Relaxed surfaces of Ba7Nb2O12 (R32)

Miller indices refer to the conventional cell with roughly a = 10.3 Å, c = 12.6 Å. A slab's termination, or an adsorbate's site, needn't be the most stable one. Unless it was free, the lattice is the bulk crystal's, which may come from another functional.

A (10-11) slab (28 Ba, 8 Nb and 48 O atoms), relaxed in r2SCAN with the first 36 atoms held:
84
Lattice="10.2266 0 0 0 10.264 0 0 0 30.2889" pbc="T T F"
Ba 8.395 1.862 12.55
Ba 3.282 6.994 12.55
O 3.435 1.563 12.843
O 8.548 6.695 12.843
O 4.126 4.308 12.909
O 9.24 9.44 12.909
Nb 5.113 2.463 13.241
Nb 0 7.595 13.241
O 6.119 0.892 13.796
O 6.762 3.649 13.846
O 1.006 6.024 13.796
O 1.648 8.781 13.846
Ba 1.758 3.399 14.013
Ba 6.872 8.531 14.013
O 9.565 2.541 15.045
O 4.452 7.673 15.045
Ba 0 0.037 15.144
Ba 3.663 0.037 15.144
Ba 5.113 5.169 15.144
Ba 8.776 5.169 15.144
O 4.452 2.666 15.244
O 9.565 7.798 15.244
Ba 6.872 1.808 16.276
Ba 1.758 6.94 16.276
O 1.648 1.557 16.443
O 6.762 6.689 16.443
O 1.006 4.314 16.493
O 6.119 9.446 16.493
Nb 0 2.743 17.047
Nb 5.113 7.875 17.047
O 9.24 0.898 17.38
O 8.548 3.644 17.446
O 4.126 6.03 17.38
O 3.435 8.776 17.446
Ba 3.282 3.345 17.739
Ba 8.395 8.477 17.739
Ba 5.956 5.788 7.394
Ba 2.48 9.835 8.029
O 4.329 7.417 8.256
O 0.635 8.386 8.32
O 5.385 3.916 8.648
Ba 6.94 1.968 9.131
O 1.137 4.074 9.192
Ba 1.803 6.568 9.253
O 6.839 7.021 9.29
O 9.383 1.035 9.537
O 1.892 1.469 9.468
O 6.107 9.785 9.455
Nb 5.285 8.178 9.816
Ba 8.905 8.725 9.928
Nb 0.206 2.627 9.961
Ba 3.569 3.233 10.28
O 8.725 3.508 10.265
O 3.433 8.655 10.359
Ba 6.967 5.198 11.349
O 0.734 7.617 11.447
O 5.887 2.512 11.46
O 5.588 7.521 11.606
Ba 1.732 10.215 11.615
O 0.642 2.463 11.777
O 5.756 2.744 18.512
Ba 6.845 5.256 18.674
O 0.474 7.95 18.682
O 0.774 2.695 18.829
O 5.847 7.854 18.842
Ba 1.854 0.009 18.94
O 8.546 6.816 19.93
O 3.612 1.698 20.024
Ba 8.682 1.973 20.009
Nb 5.319 2.58 20.328
Ba 3.792 6.746 20.361
Nb 0.171 7.292 20.473
O 7.006 3.738 20.821
O 4.27 4.172 20.752
O 0.994 5.686 20.834
O 1.725 8.45 20.999
Ba 6.916 8.903 21.036
O 6.25 1.132 21.097
Ba 1.826 3.238 21.158
O 0.272 1.291 21.641
O 5.748 7.084 21.969
O 9.443 8.054 22.033
Ba 7.594 5.636 22.26
Ba 0.843 9.683 22.895

A (10-11) slab (14 Ba, 4 Nb and 24 O atoms), relaxed in r2SCAN with the first 15 atoms held:
42
Lattice="7.2446 0 0 -0.0265 7.2445 0 0 0 29.2573" pbc="T T F"
Nb 1.838 5.387 12.11
O 2.187 0.148 12.715
O 3.661 4.991 12.665
Ba 6.051 3.671 12.882
O 4.951 1.351 13.914
Ba 7.192 0.053 14.013
Ba 2.532 2.647 14.013
O 1.227 5.062 14.113
Ba 3.543 6.17 15.144
O 0.034 2.293 15.312
O 4.872 3.784 15.362
Nb 5.275 1.963 15.916
O 5.859 7.206 16.249
O 3.452 1.409 16.314
Ba 7.165 4.712 16.608
Ba 3.772 6.177 8.116
O 7.059 2.449 8.281
O 4.855 3.962 8.741
O 3.565 1.35 8.869
O 5.845 7.227 8.936
Nb 5.35 2.134 9.008
Ba 7.201 5.008 9.256
Ba 1.262 1.329 10.19
O 2.291 5.987 10.278
O 5.812 2.17 10.813
Ba 4.609 7.198 11.513
O 1.332 3.573 11.688
O 7.084 5.941 11.743
O 2.144 5.993 17.649
Ba 1.003 1.139 17.655
O 5.828 2.392 17.715
Ba 4.596 0.013 18.668
O 1.278 3.577 18.869
O 6.885 6.081 19.124
Nb 1.81 5.385 19.498
Ba 6.071 3.678 19.954
O 3.587 4.908 19.979
O 1.921 0.164 20.126
O 5.096 1.484 20.84
Ba 2.754 2.491 20.95
O 0.977 4.828 21.229
Ba 6.971 7.061 21.443

A (11-23) slab (28 Ba, 8 Nb and 48 O atoms), relaxed in r2SCAN with the first 33 atoms held:
84
Lattice="7.2446 0 0 -0.0265 16.1756 0 0 0 28.7394" pbc="T T F"
Ba 7.218 6.477 12.224
Ba 3.596 4.963 12.731
O 4.978 7.683 12.717
Ba 1.087 15.577 12.731
Ba 6.078 10.219 12.834
Nb 1.864 12.099 12.912
O 7.105 12.788 12.885
Ba 4.606 14.108 13.145
O 3.687 11.497 13.231
O 5.874 0.401 13.349
Ba 7.218 3.004 13.387
Ba 2.559 8.797 13.387
O 5.912 5.394 14.183
O 0.06 7.899 14.389
O 2.187 13.621 14.35
O 1.254 10.911 14.557
O 2.267 3.708 14.772
Nb 5.301 7.333 14.781
O 3.478 6.66 14.889
O 1.317 0.948 14.983
O 4.898 9.21 15.101
Ba 7.192 12.955 15.469
Ba 1.087 5.878 15.976
Ba 3.569 11.44 15.976
O 4.951 14.16 15.961
Ba 6.078 0.521 16.078
O 7.105 3.089 16.129
Nb 1.864 2.401 16.157
Ba 4.606 4.41 16.389
O 3.687 1.798 16.475
O 5.848 6.878 16.593
Ba 7.192 9.481 16.631
Ba 2.532 15.275 16.631
O 6.387 10.14 7.606
O 2.298 6.712 8.376
Ba 7.073 0.417 8.602
O 3.48 9.684 8.598
O 1.184 3.87 8.77
Nb 5.073 10.623 8.759
Ba 1.027 8.894 9.032
O 4.981 12.481 8.967
O 1.24 14.856 8.96
Ba 3.601 14.62 9.53
O 4.814 1.154 9.556
Ba 5.97 3.74 9.643
Nb 1.715 5.488 9.603
O 7.069 6.199 9.715
Ba 4.423 7.429 9.832
O 3.58 4.859 10.066
Ba 0.073 13.017 10.126
O 5.846 9.863 10.293
Ba 2.5 2.322 10.383
O 5.918 15.137 10.932
O 0.027 1.402 11.016
O 2.198 7.105 11.161
Nb 5.321 0.816 11.498
O 1.208 4.337 11.59
O 2.355 13.418 11.613
O 3.509 0.127 11.796
O 1.329 10.677 11.78
O 4.954 2.733 11.902
O 5.923 11.803 17.517
O 0.009 14.392 17.642
O 2.237 3.933 17.695
O 2.321 9.918 17.812
O 1.289 1.239 17.908
Nb 5.251 13.784 18.006
O 3.459 13.036 18.228
O 4.759 15.618 18.368
O 1.187 7.209 18.747
Ba 7.146 3.429 18.805
O 4.983 4.842 19.014
Ba 3.723 1.794 19.068
Ba 5.884 7.232 19.087
Ba 0.996 12.241 19.157
Nb 1.924 9.015 19.381
O -0.007 9.577 19.47
Ba 2.79 5.531 19.719
Ba 4.812 10.966 19.822
O 5.906 13.364 19.809
Ba 7.105 15.912 19.766
O 3.517 8.024 19.918
O 5.98 1.73 20.056
O 2.372 10.465 20.531

A (10-10) slab (28 Ba, 8 Nb and 48 O atoms), relaxed in r2SCAN:
84
Lattice="10.2266 0 0 0 12.5937 0 0 0 27.5179" pbc="T T F"
O 0.656 11.824 7.917
Ba 0.331 8.594 7.956
O 9.137 6.683 8.414
O 4.404 10.331 8.377
O 5.637 4.166 8.838
O 1.578 6.357 8.782
Ba 3.264 4.285 9.137
Ba 3.149 12.173 9.171
Ba 7.067 2.246 9.287
Ba 6.619 10.592 9.344
Ba 6.815 6.196 9.417
Ba 3.448 8.38 9.544
Nb 10.121 11.504 9.53
O 8.497 12.51 9.523
Nb 10.191 5.586 9.631
O 8.753 4.295 9.702
O 9.114 9.842 9.67
O 1.56 10.104 9.861
O 5.616 0.001 10.565
O 1.127 4.288 10.656
O 6.021 8.483 10.838
O 3.976 2.216 10.939
O 4.264 6.239 10.902
O 0.645 12.497 10.994
O 9.867 6.565 11.174
O 6.783 2.235 11.908
Nb 5.017 0.932 12.095
Ba 5.194 4.219 12.15
Ba 8.393 0.192 12.199
Ba 8.544 8.465 12.197
Ba 1.721 2.08 12.297
O 6.852 6.239 12.296
Nb 5.175 7.55 12.314
O 3.501 8.493 12.279
Ba 8.878 4.173 12.391
Ba 1.781 10.467 12.434
Ba 1.921 6.265 12.484
O 3.412 12.547 12.501
O 6.086 0.008 13.516
O 4.422 2.284 13.746
O 9.435 10.591 13.718
O 9.535 1.914 13.772
O 4.321 6.2 13.8
O 0.827 8.273 13.751
O 5.94 8.518 13.767
O 0.972 4.19 14.002
O 8.525 4.244 15.017
Ba 7.034 10.526 15.034
Ba 3.765 0.025 15.127
Ba 6.895 6.325 15.084
Ba 6.834 2.118 15.221
O 8.614 8.299 15.239
Nb 0.062 9.242 15.204
O 1.739 10.553 15.222
Ba 3.28 4.006 15.319
Ba 3.43 8.326 15.321
Nb 10.13 3.266 15.423
Ba 0.081 12.572 15.368
O 1.67 1.963 15.61
O 4.753 10.226 16.344
O 5.759 4.295 16.524
O 9.089 1.982 16.578
O 9.377 10.553 16.615
O 0.907 8.308 16.679
O 6.24 12.504 16.861
O 0.502 4.197 16.953
O 6.673 6.688 17.657
O 4 6.949 17.848
O 3.639 12.497 17.816
Nb 5.077 11.206 17.887
O 3.384 4.282 17.995
Nb 5.007 5.287 17.988
Ba 8.561 8.412 17.974
Ba 1.702 10.595 18.101
Ba 1.953 1.952 18.231
Ba 1.506 6.2 18.174
Ba 8.262 4.618 18.347
Ba 8.377 12.506 18.381
O 0.524 0.031 18.68
O 6.691 10.434 18.736
O 9.517 6.46 19.141
O 4.024 10.108 19.103
O 5.769 4.968 19.601
Ba 5.444 8.198 19.561

A (11-20) slab (14 Ba, 4 Nb and 24 O atoms), relaxed in r2SCAN with the first 18 atoms held:
42
Lattice="7.2446 0 0 0.0529 10.2639 0 0 0 24.503" pbc="T T F"
O 0.113 2.628 10.32
O 7.184 7.636 10.32
O 5.031 4.282 10.645
O 2.267 5.981 10.645
Ba 0 0 11.109
O 4.951 1.537 11.337
O 2.346 8.727 11.337
Ba 2.612 3.294 11.49
Ba 4.686 6.97 11.49
Ba 6.131 3.367 13.013
Ba 1.167 6.897 13.013
O 1.306 1.513 13.123
O 5.991 8.751 13.123
Ba 3.622 0 13.175
O 1.37 4.27 13.765
O 5.927 5.994 13.765
O 3.74 2.585 14.099
O 3.558 7.679 14.099
Ba 1.065 1.702 8.136
O 5.902 3.515 8.093
O 1.395 6.749 8.093
Ba 6.233 8.562 8.136
Ba 3.649 5.132 8.357
O 5.933 0.753 8.768
O 1.364 9.511 8.768
O 3.39 2.605 9.04
O 3.908 7.659 9.04
Nb 5.276 2.388 9.58
Ba 0.026 5.132 9.555
Nb 2.022 7.876 9.58
Nb 1.86 2.691 14.769
Nb 5.437 7.573 14.769
Ba 0 0 14.921
O 7.039 2.596 15.407
O 0.259 7.668 15.407
O 2.312 0.764 15.683
O 4.986 9.5 15.683
Ba 0.026 5.132 16.158
Ba 4.441 1.872 16.445
O 2.313 3.516 16.395
O 4.985 6.748 16.395
Ba 2.856 8.392 16.445

A (01-12) slab (28 Ba, 8 Nb and 48 O atoms), relaxed in r2SCAN:
84
Lattice="7.2446 0 0 0 20.4532 0 0 0 26.0639" pbc="T T F"
Ba 6.88 5.286 7.791
Ba 7.132 1.357 8.236
Ba 3.907 13.839 8.152
O 5.008 6.217 8.777
O 1.098 19.466 8.796
O 1.349 9.08 8.88
O 4.662 16.255 8.85
O 6.088 3.508 9.198
O 2.027 1.611 9.402
O 2.512 11.91 9.36
O 5.779 13.725 9.573
Ba 6.032 18.428 9.664
Ba 6.181 8.546 9.794
Ba 2.557 7.039 9.906
Ba 2.401 17.052 9.85
O 0.146 5.784 10.127
Nb 1.876 10.343 10.195
O 3.64 19.725 10.265
Nb 1.864 20.356 10.327
O 7.159 16.077 10.395
O 6.836 0.648 10.51
O 3.555 4.431 10.536
Nb 5.291 5.142 10.541
O 3.689 9.521 10.475
O 7.24 10.9 10.54
O 3.369 14.63 10.539
Nb 5.284 15.345 10.63
Ba 4.535 1.898 11.029
Ba 0.954 13.539 11.046
Ba 1.123 3.412 11.195
Ba 4.577 12.082 11.343
O 4.981 6.766 11.488
O 1.223 18.81 11.526
O 4.821 17.082 11.551
O 1.183 8.429 11.665
O 5.954 4.082 12.027
O 2.184 0.957 12.087
O 2.214 11.221 12.136
O 5.802 14.412 12.256
Ba 7.192 0.079 13.032
Ba 7.192 6.56 13.032
Ba 3.569 8.733 13.032
Ba 7.192 10.238 13.032
Ba 7.192 16.738 13.032
Ba 3.569 18.86 13.032
O 1.337 14.412 13.808
O 4.925 11.221 13.928
O 4.955 0.957 13.977
O 1.185 4.082 14.037
O 5.955 8.429 14.399
O 2.318 17.082 14.513
O 5.916 18.81 14.538
O 2.157 6.766 14.576
Ba 2.561 12.082 14.721
Ba 6.016 3.412 14.869
Ba 2.603 1.898 15.035
Ba 6.185 13.539 15.018
Nb 1.854 15.345 15.434
O 3.584 4.431 15.528
Nb 1.848 5.142 15.523
O 7.143 10.9 15.524
O 3.77 14.63 15.525
O 0.303 0.648 15.554
O 3.449 9.521 15.589
O 7.224 16.077 15.669
Nb 5.274 20.356 15.736
O 3.498 19.725 15.799
O 6.993 5.784 15.937
Nb 5.263 10.343 15.869
Ba 4.582 7.039 16.158
Ba 4.738 17.052 16.214
Ba 0.958 8.546 16.27
Ba 1.107 18.428 16.4
O 1.36 13.725 16.491
O 5.111 1.611 16.662
O 4.627 11.91 16.704
O 1.051 3.508 16.866
O 5.79 9.08 17.184
O 2.476 16.255 17.213
O 2.131 6.217 17.287
O 6.041 19.466 17.268
Ba 0.006 1.357 17.828
Ba 3.231 13.839 17.912
Ba 0.259 5.286 18.273
